Relaxed structures from a DFT study of SiH2(NHtBu)2 adsorbed on bare cubic TaN(100), distorted

They can include metastable forms and reference structures, such as a clean host or a free molecule. Learned potentials proposed many of the starting structures, and made any amorphous part.

A slab (8 C, 22 H, 50 N, 1 Si and 48 Ta atoms), relaxed in r2SCAN+rVV10 with the first 32 atoms held:
129
Lattice="12.4087 0 0 0 12.4087 0 0 0 29" pbc="T T F"
N 0 0 5
N 3.102 0 5
N 6.204 0 5
N 9.306 0 5
Ta 1.551 1.551 5
Ta 4.653 1.551 5
Ta 7.755 1.551 5
Ta 10.858 1.551 5
N 0 3.102 5
N 3.102 3.102 5
N 6.204 3.102 5
N 9.306 3.102 5
Ta 1.551 4.653 5
Ta 4.653 4.653 5
Ta 7.755 4.653 5
Ta 10.858 4.653 5
N 0 6.204 5
N 3.102 6.204 5
N 6.204 6.204 5
N 9.306 6.204 5
Ta 1.551 7.755 5
Ta 4.653 7.755 5
Ta 7.755 7.755 5
Ta 10.858 7.755 5
N 0 9.306 5
N 3.102 9.306 5
N 6.204 9.306 5
N 9.306 9.306 5
Ta 1.551 10.858 5
Ta 4.653 10.858 5
Ta 7.755 10.858 5
Ta 10.858 10.858 5
Ta 9.134 0.016 7.106
N 4.567 1.383 7.105
N 10.835 1.374 7.123
N 1.593 1.743 7.09
N 7.758 1.732 7.149
Ta 9.457 3.108 7.117
N 1.571 4.481 7.114
N 7.769 4.479 7.125
N 10.856 4.826 7.135
N 4.654 4.861 7.103
Ta 2.91 6.207 7.111
Ta 9.171 6.212 7.124
N 4.672 7.554 7.085
N 10.867 7.579 7.143
N 1.562 7.934 7.086
N 7.749 7.929 7.123
Ta 9.454 9.285 7.113
N 1.599 10.664 7.102
N 7.773 10.694 7.143
N 4.563 11.03 7.101
N 10.812 11.033 7.135
Ta 2.86 0 7.157
Ta 6.265 0.008 7.205
Ta 3.3 3.149 7.169
Ta 6.06 3.099 7.208
Ta 12.317 3.099 7.221
Ta 0.171 6.2 7.231
Ta 3.296 9.257 7.178
Ta 6.057 9.318 7.225
Ta 12.312 9.314 7.215
Ta 0.128 12.404 7.183
Ta 6.329 6.202 7.275
Ta 7.614 1.447 9.249
Ta 4.774 1.457 9.223
Ta 1.407 1.625 9.213
Ta 10.946 1.644 9.236
Ta 10.962 4.521 9.24
Ta 4.789 4.61 9.243
Ta 7.673 4.743 9.225
Ta 7.705 7.652 9.226
Ta 4.751 7.868 9.248
Ta 10.983 7.873 9.245
Ta 10.965 10.738 9.243
Ta 1.411 10.755 9.225
Ta 4.776 10.961 9.217
Ta 7.614 10.995 9.246
N 3.056 0.009 9.341
N 9.286 0.001 9.342
N 3.119 3.074 9.341
Ta 1.361 4.491 9.308
Ta 1.389 7.865 9.259
N 9.298 3.085 9.36
N 3.083 6.2 9.351
N 9.323 6.2 9.365
N 9.315 9.313 9.354
N 3.113 9.363 9.38
N 12.351 6.191 9.519
N 6.29 9.338 9.543
N 12.358 12.398 9.532
N 6.258 3.079 9.585
N 6.175 6.232 9.654
N 6.184 0.013 9.981
N 12.334 3.027 9.983
N 12.377 9.341 9.985
Si 3.071 6.225 11.085
H 1.934 7.385 11.132
H 4.207 5.036 11.182
N 1.816 5.054 11.643
N 4.302 7.435 11.623
H 4.279 10.262 11.592
H 1.959 2.215 11.781
H 0.964 5.596 11.787
H 5.183 6.939 11.767
H 3.564 2.94 11.993
H 5.884 9.598 12.006
H 2.196 9.21 12.299
C 4.868 9.755 12.368
C 2.591 2.793 12.462
H 12.317 3.398 12.511
C 1.924 4.115 12.824
C 4.187 8.443 12.751
C 2.74 8.745 13.122
H 4.899 10.426 13.229
C 0.502 3.847 13.309
H 2.721 2.199 13.369
H 2.195 7.849 13.427
H 0.018 4.775 13.63
H 3.766 4.948 13.608
H 5.97 7.662 13.715
C 2.735 4.786 13.932
C 4.922 7.858 13.96
H 2.74 9.439 13.965
H 0.519 3.165 14.161
H 2.293 5.745 14.212
H 4.463 6.926 14.289
H 2.761 4.154 14.822
H 4.899 8.563 14.793

A slab (8 C, 22 H, 50 N, 1 Si and 48 Ta atoms), relaxed in r2SCAN+rVV10 with the first 32 atoms held:
129
Lattice="12.4087 0 0 0 12.4087 0 0 0 29" pbc="T T F"
N 0 0 5
N 3.102 0 5
N 6.204 0 5
N 9.306 0 5
Ta 1.551 1.551 5
Ta 4.653 1.551 5
Ta 7.755 1.551 5
Ta 10.858 1.551 5
N 0 3.102 5
N 3.102 3.102 5
N 6.204 3.102 5
N 9.306 3.102 5
Ta 1.551 4.653 5
Ta 4.653 4.653 5
Ta 7.755 4.653 5
Ta 10.858 4.653 5
N 0 6.204 5
N 3.102 6.204 5
N 6.204 6.204 5
N 9.306 6.204 5
Ta 1.551 7.755 5
Ta 4.653 7.755 5
Ta 7.755 7.755 5
Ta 10.858 7.755 5
N 0 9.306 5
N 3.102 9.306 5
N 6.204 9.306 5
N 9.306 9.306 5
Ta 1.551 10.858 5
Ta 4.653 10.858 5
Ta 7.755 10.858 5
Ta 10.858 10.858 5
N 10.972 7.571 7.038
N 4.601 1.376 7.108
N 10.857 1.353 7.134
N 1.6 1.715 7.114
N 7.775 1.735 7.15
Ta 3.322 3.112 7.139
Ta 9.494 3.089 7.106
N 1.659 4.481 7.114
N 7.848 4.512 7.13
N 10.835 4.838 7.137
N 4.619 4.859 7.113
N 4.703 7.557 7.086
N 7.66 7.925 7.098
N 1.497 7.954 7.093
Ta 9.424 9.211 7.132
N 1.566 10.632 7.113
N 4.559 11.019 7.114
N 10.8 10.99 7.098
Ta 2.883 12.379 7.145
Ta 9.127 12.403 7.116
Ta 6.266 0.007 7.198
Ta 6.101 3.124 7.208
Ta 12.346 3.104 7.205
Ta 0.175 6.18 7.208
Ta 2.935 6.259 7.155
Ta 9.21 6.31 7.162
Ta 3.266 9.249 7.159
Ta 6.04 9.328 7.214
N 7.782 10.671 7.153
Ta 0.112 12.372 7.22
Ta 6.342 6.188 7.265
Ta 12.24 9.312 7.298
Ta 4.765 1.474 9.235
Ta 1.443 1.655 9.238
Ta 10.996 1.693 9.23
Ta 10.996 4.538 9.236
Ta 1.429 4.573 9.228
Ta 4.725 4.619 9.204
Ta 7.66 4.725 9.218
Ta 1.507 7.723 9.195
Ta 4.668 7.791 9.191
Ta 10.935 7.805 9.248
Ta 1.507 10.879 9.203
Ta 4.771 10.98 9.23
N 9.289 0.006 9.308
Ta 7.609 1.443 9.25
N 9.325 3.099 9.342
Ta 7.655 7.584 9.263
Ta 11.023 10.867 9.282
Ta 7.567 11.02 9.271
N 3.075 0.034 9.394
N 3.135 3.088 9.393
N 3.071 6.168 9.405
N 9.354 6.151 9.358
N 3.134 9.343 9.407
N 9.232 9.344 9.374
N 6.203 9.302 9.507
N 0.003 0.055 9.587
N 6.242 3.095 9.596
N 6.07 6.185 9.639
N 12.393 6.195 9.552
N 0.116 9.296 9.63
N 6.149 0.05 10.015
N 0.019 3.108 9.97
H 10.457 8.132 11.096
Si 9.277 9.306 11.108
H 8.177 10.449 11.295
H 8.079 5.173 11.622
N 8.097 8.02 11.624
N 10.616 10.416 11.614
H 10.279 0.818 11.666
H 7.212 8.499 11.799
H 11.443 9.835 11.751
H 6.507 5.887 12.084
H 8.781 0.026 12.168
H 10.206 6.235 12.167
H 0.096 12.23 12.172
C 7.532 5.714 12.41
C 9.807 0.242 12.467
C 8.258 7.014 12.746
C 10.602 11.388 12.768
C 9.719 6.686 13.032
C 12.056 11.759 13.049
H 7.523 5.055 13.281
H 10.289 7.57 13.327
H 0.235 10.873 13.309
H 9.787 0.871 13.359
H 6.555 7.832 13.821
H 8.938 10.476 13.806
H 12.112 0.05 13.885
H 9.756 5.973 13.857
C 7.613 7.616 13.997
C 9.992 10.696 13.987
H 10.517 9.765 14.214
H 8.111 8.542 14.286
H 7.678 6.918 14.833
H 10.051 11.342 14.866

A slab (8 C, 22 H, 50 N, 1 Si and 48 Ta atoms), relaxed in r2SCAN+rVV10 with the first 32 atoms held:
129
Lattice="12.4087 0 0 0 12.4087 0 0 0 29" pbc="T T F"
N 0 0 5
N 3.102 0 5
N 6.204 0 5
N 9.306 0 5
Ta 1.551 1.551 5
Ta 4.653 1.551 5
Ta 7.755 1.551 5
Ta 10.858 1.551 5
N 0 3.102 5
N 3.102 3.102 5
N 6.204 3.102 5
N 9.306 3.102 5
Ta 1.551 4.653 5
Ta 4.653 4.653 5
Ta 7.755 4.653 5
Ta 10.858 4.653 5
N 0 6.204 5
N 3.102 6.204 5
N 6.204 6.204 5
N 9.306 6.204 5
Ta 1.551 7.755 5
Ta 4.653 7.755 5
Ta 7.755 7.755 5
Ta 10.858 7.755 5
N 0 9.306 5
N 3.102 9.306 5
N 6.204 9.306 5
N 9.306 9.306 5
Ta 1.551 10.858 5
Ta 4.653 10.858 5
Ta 7.755 10.858 5
Ta 10.858 10.858 5
N 10.979 11.038 7.038
N 4.607 1.352 7.109
N 10.84 1.361 7.148
N 1.65 1.736 7.112
N 7.835 1.667 7.141
Ta 3.326 3.091 7.143
Ta 9.483 3.101 7.108
N 1.602 4.485 7.114
N 4.605 4.825 7.107
N 10.851 4.84 7.145
Ta 2.887 6.23 7.149
Ta 9.136 6.196 7.118
N 4.568 7.582 7.112
N 10.8 7.627 7.098
N 7.789 7.936 7.145
N 1.563 7.977 7.1
Ta 9.414 9.411 7.13
N 1.513 10.656 7.088
N 7.656 10.7 7.109
N 4.668 11.047 7.093
Ta 0.177 0.022 7.211
Ta 6.101 3.074 7.207
Ta 12.337 3.1 7.212
N 7.776 4.46 7.159
Ta 0.116 6.232 7.22
Ta 6.275 6.188 7.2
Ta 3.282 9.345 7.156
Ta 6.034 9.285 7.192
Ta 9.217 12.293 7.17
Ta 2.922 12.37 7.151
Ta 6.31 0.016 7.26
Ta 12.245 9.302 7.297
Ta 4.735 1.544 9.215
Ta 7.66 1.477 9.237
Ta 1.43 1.627 9.232
Ta 10.99 1.654 9.244
Ta 1.436 4.548 9.233
Ta 10.981 4.497 9.245
Ta 4.763 4.729 9.233
Ta 4.772 7.62 9.22
Ta 1.494 7.718 9.191
Ta 1.523 10.91 9.19
Ta 4.727 10.908 9.194
N 9.313 3.092 9.345
Ta 7.607 4.757 9.261
N 9.286 6.193 9.34
Ta 7.571 7.583 9.263
Ta 11.036 7.777 9.276
Ta 10.936 10.802 9.253
Ta 7.609 11.012 9.282
N 3.075 0.039 9.425
N 9.331 0.037 9.386
N 3.134 3.113 9.376
N 3.069 6.169 9.403
N 3.149 9.289 9.356
N 6.201 9.298 9.438
N 9.236 9.264 9.373
N 12.394 0.005 9.565
N 6.238 3.103 9.584
N 12.387 6.141 9.55
N 0.138 9.337 9.595
N 6.116 0.061 9.797
N 0.021 3.093 9.96
N 6.147 6.154 10.012
Si 9.27 9.291 11.107
H 10.493 10.422 11.113
H 8.108 8.204 11.287
N 10.522 8.056 11.591
N 8.183 10.652 11.619
H 10.017 7.175 11.707
H 0.961 7.862 11.712
H 8.78 11.473 11.72
H 5.338 10.606 11.778
H 0.136 6.333 12.1
H 6.028 9 12.089
H 6.579 0.259 12.336
H 12.38 10.046 12.26
C 0.353 7.338 12.461
C 5.908 10.004 12.494
C 11.488 8.128 12.759
C 7.247 10.663 12.803
C 11.874 9.562 13.096
C 7.019 12.126 13.176
H 0.959 7.267 13.366
H 5.316 9.947 13.411
H 11.009 10.168 13.372
H 7.959 0.202 13.455
H 10.549 6.434 13.743
H 8.011 8.864 13.732
H 0.147 9.545 13.949
C 10.799 7.476 13.96
C 7.898 9.924 13.971
H 6.338 12.195 14.027
H 9.883 8.004 14.224
H 8.879 10.345 14.203
H 11.46 7.487 14.828
H 7.278 9.998 14.867

A slab (8 C, 22 H, 50 N, 1 Si and 48 Ta atoms), relaxed in r2SCAN+rVV10 with the first 32 atoms held:
129
Lattice="12.4087 0 0 0 12.4087 0 0 0 29" pbc="T T F"
N 0 0 5
N 3.102 0 5
N 6.204 0 5
N 9.306 0 5
Ta 1.551 1.551 5
Ta 4.653 1.551 5
Ta 7.755 1.551 5
Ta 10.858 1.551 5
N 0 3.102 5
N 3.102 3.102 5
N 6.204 3.102 5
N 9.306 3.102 5
Ta 1.551 4.653 5
Ta 4.653 4.653 5
Ta 7.755 4.653 5
Ta 10.858 4.653 5
N 0 6.204 5
N 3.102 6.204 5
N 6.204 6.204 5
N 9.306 6.204 5
Ta 1.551 7.755 5
Ta 4.653 7.755 5
Ta 7.755 7.755 5
Ta 10.858 7.755 5
N 0 9.306 5
N 3.102 9.306 5
N 6.204 9.306 5
N 9.306 9.306 5
Ta 1.551 10.858 5
Ta 4.653 10.858 5
Ta 7.755 10.858 5
Ta 10.858 10.858 5
Ta 9.169 -0.001 7.114
N 4.617 1.362 7.099
N 10.851 1.39 7.146
N 1.587 1.744 7.094
N 7.768 1.726 7.127
Ta 9.444 3.123 7.112
N 1.6 4.472 7.109
N 7.754 4.503 7.127
N 4.598 4.833 7.119
N 10.858 4.837 7.139
Ta 9.158 6.198 7.128
N 4.614 7.574 7.07
N 10.846 7.591 7.149
N 7.766 7.922 7.131
N 1.601 7.954 7.091
Ta 9.459 9.322 7.109
N 1.603 10.679 7.099
N 4.608 11.046 7.105
N 10.856 11.037 7.139
Ta 0.153 0.003 7.199
Ta 2.894 0.011 7.163
Ta 3.315 3.089 7.155
Ta 6.06 3.12 7.202
Ta 12.322 3.108 7.231
Ta 0.152 6.214 7.2
Ta 2.898 6.215 7.168
Ta 3.33 9.308 7.177
Ta 6.053 9.299 7.202
Ta 12.323 9.308 7.225
N 7.77 10.686 7.155
Ta 6.296 12.406 7.228
Ta 6.282 6.212 7.256
Ta 7.635 1.433 9.226
Ta 4.769 1.475 9.217
Ta 1.443 1.614 9.215
Ta 10.99 1.66 9.236
Ta 10.99 4.543 9.231
Ta 1.437 4.577 9.225
Ta 4.789 4.775 9.229
Ta 7.654 7.678 9.219
Ta 1.423 7.823 9.215
Ta 10.982 7.867 9.246
Ta 10.975 10.742 9.235
Ta 1.418 10.79 9.218
Ta 4.78 10.965 9.225
Ta 7.629 10.985 9.249
N 3.147 3.12 9.346
N 9.313 3.096 9.325
N 9.321 6.22 9.347
N 3.109 9.32 9.328
N 9.31 9.304 9.337
N 9.303 0.002 9.354
Ta 7.643 4.75 9.386
N 3.062 6.2 9.36
Ta 4.727 7.693 9.359
N 3.065 12.406 9.382
N 6.223 3.097 9.5
N 6.258 9.338 9.543
N 12.371 0.003 9.556
N 12.374 6.199 9.556
N 6.186 0.012 9.934
N 0.036 3.097 9.899
N 0.023 9.311 9.912
N 6.245 6.287 10.117
H 2.026 7.48 11.598
H 7.528 2.153 11.736
H 9.749 3.182 11.74
N 7.697 4.977 11.674
H 8.472 5.646 11.709
N 4.859 7.71 11.653
H 5.497 8.507 11.73
H 3.047 9.73 11.699
Si 6.163 6.226 11.879
H 2.843 6.075 12.293
H 5.181 5.204 12.358
H 6.134 2.953 12.466
C 2.588 7.121 12.471
C 7.193 2.731 12.606
C 9.51 3.643 12.699
C 3.825 7.978 12.707
C 3.441 9.457 12.679
C 8.025 3.997 12.763
H 10.13 4.538 12.819
H 6.921 7.026 12.886
H 4.311 10.086 12.892
H 1.91 7.185 13.324
H 2.679 9.673 13.432
H 7.308 2.089 13.482
H 9.777 2.943 13.494
C 7.738 4.615 14.139
C 4.389 7.66 14.1
H 4.616 6.598 14.213
H 6.676 4.827 14.275
H 8.291 5.546 14.273
H 5.302 8.227 14.289
H 8.043 3.92 14.924
H 3.656 7.928 14.863

The free adsorbate (8 C, 22 H, 2 N and 1 Si atoms), relaxed in r2SCAN+rVV10:
33
pbc="F F F"
Si 0.453 -0.153 -1.566
H 1.503 -1.083 -2.067
H -0.126 0.619 -2.702
C -2.336 -1.929 0.788
C -1.044 -2.076 -0.016
C -1.075 -3.39 -0.806
C 0.15 -2.082 0.935
N -0.935 -0.935 -0.934
H -2.468 -2.768 1.474
H -2.321 -1.003 1.366
H -3.202 -1.901 0.121
H -0.16 -3.502 -1.39
H -1.17 -4.252 -0.141
H -1.922 -3.399 -1.497
H 0.066 -2.92 1.629
H 0.198 -1.153 1.504
H 1.09 -2.192 0.39
H -1.774 -0.815 -1.484
C 1.498 3.241 -0.716
C 1 2.091 0.167
C -0.513 2.197 0.339
C 1.676 2.165 1.537
N 1.335 0.799 -0.446
H 2.58 3.176 -0.853
H 1.028 3.193 -1.7
H 1.269 4.212 -0.27
H -1.025 2.153 -0.625
H -0.891 1.383 0.958
H -0.766 3.148 0.81
H 2.76 2.068 1.436
H 1.32 1.359 2.18
H 1.469 3.12 2.023
H 2.331 0.629 -0.443

A slab (8 C, 22 H, 50 N, 1 Si and 48 Ta atoms), relaxed in rev-vdW-DF2 with the first 32 atoms held:
129
Lattice="12.4534 0 0 0 12.4534 0 0 0 29.1044" pbc="T T F"
N 0 0 5.018
N 3.113 0 5.018
N 6.226 0 5.018
N 9.339 0 5.018
Ta 1.557 1.557 5.018
Ta 4.67 1.557 5.018
Ta 7.783 1.557 5.018
Ta 10.897 1.557 5.018
N 0 3.113 5.018
N 3.113 3.113 5.018
N 6.226 3.113 5.018
N 9.339 3.113 5.018
Ta 1.557 4.67 5.018
Ta 4.67 4.67 5.018
Ta 7.783 4.67 5.018
Ta 10.897 4.67 5.018
N 0 6.226 5.018
N 3.113 6.226 5.018
N 6.226 6.226 5.018
N 9.339 6.226 5.018
Ta 1.557 7.783 5.018
Ta 4.67 7.783 5.018
Ta 7.783 7.783 5.018
Ta 10.897 7.783 5.018
N 0 9.339 5.018
N 3.113 9.339 5.018
N 6.226 9.339 5.018
N 9.339 9.339 5.018
Ta 1.557 10.897 5.018
Ta 4.67 10.897 5.018
Ta 7.783 10.897 5.018
Ta 10.897 10.897 5.018
N 1.569 1.742 7.13
N 1.554 4.501 7.124
N 4.657 4.86 7.145
Ta 2.933 6.231 7.146
N 4.674 7.598 7.131
N 1.553 7.962 7.108
N 7.783 7.951 7.149
N 1.586 10.716 7.145
N 4.613 11.073 7.147
Ta 2.904 0.005 7.174
Ta 6.311 0.008 7.245
Ta 9.187 0.017 7.156
N 4.617 1.389 7.157
N 10.887 1.389 7.152
N 7.783 1.728 7.171
Ta 3.277 3.145 7.19
Ta 6.1 3.111 7.245
Ta 9.479 3.116 7.171
N 7.792 4.5 7.151
N 10.895 4.843 7.156
Ta 9.201 6.227 7.169
N 10.896 7.613 7.165
Ta 3.28 9.308 7.2
Ta 9.485 9.332 7.161
Ta 12.347 9.349 7.241
N 7.798 10.742 7.164
N 10.863 11.071 7.164
Ta 0.118 12.448 7.224
Ta 12.343 3.119 7.257
Ta 0.157 6.227 7.263
Ta 6.341 6.224 7.272
Ta 6.094 9.345 7.253
Ta 1.452 1.571 9.245
Ta 4.76 1.547 9.268
Ta 7.687 1.502 9.282
Ta 10.949 1.614 9.274
Ta 1.394 4.544 9.329
Ta 4.798 4.587 9.287
Ta 10.953 4.573 9.269
Ta 7.718 4.717 9.266
Ta 7.745 7.709 9.262
Ta 1.423 7.874 9.29
Ta 4.772 7.909 9.301
Ta 10.992 7.883 9.28
Ta 1.448 10.841 9.265
Ta 10.985 10.812 9.284
Ta 4.763 10.929 9.252
Ta 7.692 10.99 9.27
N 3.073 0.004 9.397
N 9.335 0 9.419
N 3.128 3.089 9.405
N 9.322 3.096 9.448
N 3.105 6.222 9.399
N 9.353 6.225 9.421
N 3.124 9.388 9.436
N 9.341 9.352 9.423
N 6.201 6.241 9.625
N 12.397 6.22 9.553
N 6.319 9.375 9.597
N 12.417 12.446 9.599
N 6.287 3.086 9.674
N 6.191 0.012 9.787
N 12.404 3.046 9.821
N 12.438 9.373 9.884
Si 3.09 6.24 11.145
H 1.952 7.429 11.18
H 4.211 5.042 11.256
N 1.77 5.082 11.657
N 4.35 7.461 11.668
H 4.481 10.302 11.705
H 2.038 2.246 11.804
H 0.929 5.664 11.779
H 5.229 6.939 11.805
H 6.04 9.53 12.139
H 3.583 3.042 12.196
H 2.308 9.309 12.311
H 12.301 3.321 12.358
C 5.019 9.733 12.488
C 2.564 2.853 12.56
C 4.255 8.449 12.822
C 1.803 4.145 12.85
C 0.348 3.816 13.202
C 2.81 8.819 13.157
H 5.067 10.385 13.374
H 2.623 2.252 13.48
H 12.24 4.731 13.456
H 2.212 7.944 13.454
H 3.532 5.056 13.807
H 5.979 7.554 13.819
C 2.472 4.86 14.03
C 4.928 7.799 14.041
H 2.817 9.521 14.004
H 0.313 3.144 14.073
H 1.969 5.813 14.254
H 4.412 6.878 14.342
H 2.432 4.234 14.934
H 4.917 8.49 14.896

A slab (8 C, 22 H, 50 N, 1 Si and 48 Ta atoms), relaxed in vdW-DF2 with the first 32 atoms held:
129
Lattice="12.7711 0 0 0 12.7711 0 0 0 29.8468" pbc="T T F"
N 0 0 5.146
N 3.193 0 5.146
N 6.385 0 5.146
N 9.578 0 5.146
Ta 1.596 1.596 5.146
Ta 4.789 1.596 5.146
Ta 7.981 1.596 5.146
Ta 11.175 1.596 5.146
N 0 3.193 5.146
N 3.193 3.193 5.146
N 6.385 3.193 5.146
N 9.578 3.193 5.146
Ta 1.596 4.789 5.146
Ta 4.789 4.789 5.146
Ta 7.981 4.789 5.146
Ta 11.175 4.789 5.146
N 0 6.385 5.146
N 3.193 6.385 5.146
N 6.385 6.385 5.146
N 9.578 6.385 5.146
Ta 1.596 7.981 5.146
Ta 4.789 7.981 5.146
Ta 7.981 7.981 5.146
Ta 11.175 7.981 5.146
N 0 9.578 5.146
N 3.193 9.578 5.146
N 6.385 9.578 5.146
N 9.578 9.578 5.146
Ta 1.596 11.175 5.146
Ta 4.789 11.175 5.146
Ta 7.981 11.175 5.146
Ta 11.175 11.175 5.146
Ta 9.415 0.048 7.311
N 4.712 1.45 7.321
N 1.635 1.761 7.305
Ta 9.716 3.147 7.314
N 1.606 4.57 7.33
N 8.054 4.708 7.334
N 11.14 4.946 7.347
Ta 2.956 6.368 7.326
Ta 9.514 6.539 7.337
N 4.744 7.79 7.327
N 7.859 8.131 7.339
N 1.617 8.165 7.299
Ta 9.64 9.424 7.337
N 1.66 10.981 7.322
N 11.081 11.264 7.35
N 4.705 11.384 7.314
N 11.171 1.381 7.361
N 7.96 1.804 7.392
Ta 3.414 3.237 7.394
Ta 6.224 3.231 7.408
N 4.728 4.994 7.364
Ta 0.203 6.36 7.447
N 11.291 7.834 7.368
Ta 3.423 9.564 7.391
Ta 6.198 9.6 7.425
N 8.013 11.017 7.358
Ta 0.138 12.733 7.401
Ta 2.934 12.76 7.367
Ta 6.444 0.031 7.463
Ta 12.677 3.159 7.469
Ta 6.425 6.397 7.52
Ta 12.707 9.584 7.49
Ta 4.922 1.482 9.528
Ta 1.411 1.663 9.512
Ta 11.262 1.703 9.549
Ta 11.296 4.611 9.535
Ta 7.876 4.948 9.537
Ta 1.412 11.032 9.544
Ta 11.285 11.004 9.545
Ta 4.915 11.325 9.503
Ta 7.807 11.348 9.544
N 3.162 0.019 9.577
N 9.51 0.007 9.592
Ta 7.813 1.477 9.562
N 3.183 3.168 9.56
N 9.597 3.174 9.6
Ta 1.386 4.576 9.605
Ta 5.011 4.883 9.595
N 9.578 6.377 9.602
Ta 7.899 7.854 9.562
Ta 4.969 7.995 9.58
Ta 1.425 8.099 9.558
Ta 11.323 8.105 9.565
N 3.201 9.607 9.586
N 9.601 9.571 9.605
N 3.181 6.395 9.674
N 6.435 3.208 9.801
N 12.707 6.347 9.771
N 6.452 9.621 9.789
N 12.697 12.733 9.781
N 6.356 0.02 10.308
N 12.682 3.093 10.317
N 6.498 6.418 10.293
N 12.73 9.601 10.332
Si 3.132 6.404 11.437
H 4.275 5.222 11.51
H 1.99 7.567 11.459
N 1.864 5.209 12.017
H 4.524 10.434 12.009
N 4.38 7.598 12.05
H 2.221 2.369 12.171
H 1.012 5.753 12.169
H 5.25 7.085 12.213
H 3.748 3.19 12.522
H 6.06 9.7 12.512
H 2.31 9.473 12.69
C 5.037 9.913 12.824
C 2.751 2.977 12.908
H 12.768 3.401 12.852
C 1.97 4.264 13.236
C 4.272 8.626 13.2
C 2.811 8.995 13.532
C 0.526 3.907 13.659
H 5.067 10.595 13.678
H 2.852 2.378 13.817
H 2.223 8.126 13.833
H 12.738 4.808 13.933
H 3.721 5.204 14.149
H 5.997 7.748 14.226
C 2.679 4.995 14.4
C 4.957 8.008 14.447
H 2.813 9.7 14.368
H 0.548 3.249 14.532
H 2.175 5.935 14.64
H 4.441 7.111 14.786
H 2.672 4.371 15.297
H 4.959 8.729 15.268

A slab (48 N and 48 Ta atoms), relaxed in vdW-DF2 with the first 32 atoms held:
96
Lattice="12.7711 0 0 0 12.7711 0 0 0 29.8468" pbc="T T F"
N 0 0 5.146
N 3.193 0 5.146
N 6.385 0 5.146
N 9.578 0 5.146
Ta 1.596 1.596 5.146
Ta 4.789 1.596 5.146
Ta 7.981 1.596 5.146
Ta 11.175 1.596 5.146
N 0 3.193 5.146
N 3.193 3.193 5.146
N 6.385 3.193 5.146
N 9.578 3.193 5.146
Ta 1.596 4.789 5.146
Ta 4.789 4.789 5.146
Ta 7.981 4.789 5.146
Ta 11.175 4.789 5.146
N 0 6.385 5.146
N 3.193 6.385 5.146
N 6.385 6.385 5.146
N 9.578 6.385 5.146
Ta 1.596 7.981 5.146
Ta 4.789 7.981 5.146
Ta 7.981 7.981 5.146
Ta 11.175 7.981 5.146
N 0 9.578 5.146
N 3.193 9.578 5.146
N 6.385 9.578 5.146
N 9.578 9.578 5.146
Ta 1.596 11.175 5.146
Ta 4.789 11.175 5.146
Ta 7.981 11.175 5.146
Ta 11.175 11.175 5.146
Ta 9.504 0.126 7.332
N 4.738 1.428 7.331
N 1.647 1.765 7.33
Ta 9.652 3.066 7.332
N 1.658 4.582 7.323
N 4.727 4.995 7.324
Ta 9.507 6.516 7.333
N 4.738 7.813 7.33
N 1.647 8.151 7.33
Ta 9.649 9.447 7.333
N 1.658 10.968 7.324
N 4.727 11.382 7.323
N 11.262 1.433 7.388
N 7.894 1.76 7.389
Ta 3.434 3.206 7.378
Ta 6.203 3.224 7.407
N 8.035 4.691 7.355
N 11.122 4.89 7.354
Ta 0.183 6.354 7.407
Ta 2.951 6.372 7.378
N 11.266 7.821 7.385
N 7.89 8.143 7.387
Ta 3.434 9.591 7.378
Ta 6.201 9.609 7.407
N 8.034 11.073 7.354
N 11.121 11.273 7.355
Ta 0.182 12.74 7.407
Ta 2.951 12.758 7.378
Ta 6.436 0.016 7.509
Ta 12.72 3.176 7.508
Ta 6.434 6.401 7.51
Ta 12.722 9.563 7.51
Ta 11.318 4.631 9.542
Ta 1.446 4.66 9.546
Ta 4.94 4.918 9.547
Ta 7.839 4.947 9.543
Ta 1.445 11.045 9.547
Ta 11.317 11.017 9.543
Ta 4.939 11.304 9.546
Ta 7.838 11.332 9.543
N 3.182 0.004 9.591
N 9.544 0.003 9.601
Ta 4.933 1.496 9.551
Ta 7.835 1.459 9.576
Ta 1.452 1.697 9.55
Ta 11.321 1.733 9.575
N 3.202 3.188 9.592
N 9.612 3.189 9.601
N 3.182 6.389 9.592
N 9.546 6.388 9.601
Ta 7.835 7.846 9.575
Ta 4.932 7.882 9.55
Ta 1.452 8.082 9.55
Ta 11.32 8.118 9.575
N 3.202 9.574 9.592
N 9.61 9.576 9.602
N 6.422 3.21 9.791
N 12.735 6.368 9.79
N 6.421 9.595 9.791
N 12.734 12.754 9.79
N 6.366 0.008 10.296
N 0.019 3.184 10.295
N 6.366 6.395 10.295
N 0.018 9.569 10.295
